Relaxed structures from a DFT study of gaseous GeCl3(OAc); name: (acetato)trichlorogermane

They can include metastable forms and fragments. An ion may have rearranged or come apart. Learned potentials proposed many of the starting structures.

The neutral form of GeCl3(OAc) (2 C, 3 Cl, 1 Ge, 3 H and 2 O atoms, singlet), relaxed in ωB97X-D3(BJ):
11
pbc="F F F"
Ge 0.545 1.887 -0.18
Cl 2.601 1.779 0.247
Cl 0.167 2.257 -2.215
Cl -0.301 3.449 0.961
O -0.346 0.455 0.422
C 0.019 -0.712 -0.158
C -0.746 -1.886 0.378
O 0.873 -0.745 -1.007
H -0.421 -2.794 -0.124
H -0.577 -1.965 1.454
H -1.814 -1.725 0.222

The cation of GeCl3(OAc) (2 C, 3 Cl, 1 Ge, 3 H and 2 O atoms, charge +1, doublet), relaxed in ωB97X-D3(BJ):
11
pbc="F F F"
Ge 0.43 1.996 0.658
Cl 2.435 2.262 1.082
Cl -0.085 2.469 -1.339
Cl -0.921 2.695 2.057
O 0.174 0.15 0.614
C -0.179 -0.514 -0.412
C -0.337 -2.002 -0.314
O -0.417 -0.018 -1.545
H -0.649 -2.434 -1.263
H 0.629 -2.407 -0.002
H -1.079 -2.196 0.465

The anion of GeCl3(OAc) (2 C, 3 Cl, 1 Ge, 3 H and 2 O atoms, charge -1, doublet), relaxed in ωB97X-D3(BJ):
11
pbc="F F F"
Ge 0.747 1.936 -0.361
Cl 2.669 1.534 0.91
Cl -0.541 2.163 -2.3
Cl -0.234 3.456 0.916
O -0.214 0.484 0.314
C 0.094 -0.676 -0.226
C -0.713 -1.819 0.349
O 0.934 -0.823 -1.091
H -0.43 -2.753 -0.133
H -0.536 -1.88 1.425
H -1.777 -1.622 0.198

The neutral form of GeCl2(OAc) (2 C, 2 Cl, 1 Ge, 3 H and 2 O atoms, doublet), relaxed in ωB97X-D3(BJ):
10
pbc="F F F"
Ge 1.402 -0.404 -1.65
Cl 3.414 -1.06 -1.278
Cl 1.482 1.579 -2.451
O 0.765 -0.219 0.071
C -0.566 -0.147 0.015
C -1.229 0.088 1.34
O -1.144 -0.268 -1.048
H -2.307 0.137 1.209
H -0.853 1.018 1.771
H -0.965 -0.723 2.021

The cation of GeCl2(OAc) (2 C, 2 Cl, 1 Ge, 3 H and 2 O atoms, charge +1, singlet), relaxed in ωB97X-D3(BJ):
10
pbc="F F F"
Ge 1.337 -0.006 -1.394
Cl 2.659 -1.569 -1.5
Cl 1.434 1.527 -2.75
O 0.938 0.545 0.357
C -0.238 0.025 0.232
C -1.251 0.02 1.297
O -0.411 -0.512 -0.93
H -2.249 0.04 0.86
H -1.083 0.851 1.98
H -1.135 -0.92 1.848

The anion of GeCl2(OAc) (2 C, 2 Cl, 1 Ge, 3 H and 2 O atoms, charge -1, singlet), relaxed in ωB97X-D3(BJ):
10
pbc="F F F"
Ge -0.011 -1.326 -1.916
Cl -2.119 -0.397 -1.762
Cl -0.183 -2.736 -0.096
O 0.955 0.072 -1.106
C 0.919 0.838 -0.031
C -0.129 0.518 1.012
O 1.71 1.75 0.119
H -0.103 1.281 1.789
H 0.076 -0.465 1.437
H -1.116 0.464 0.552
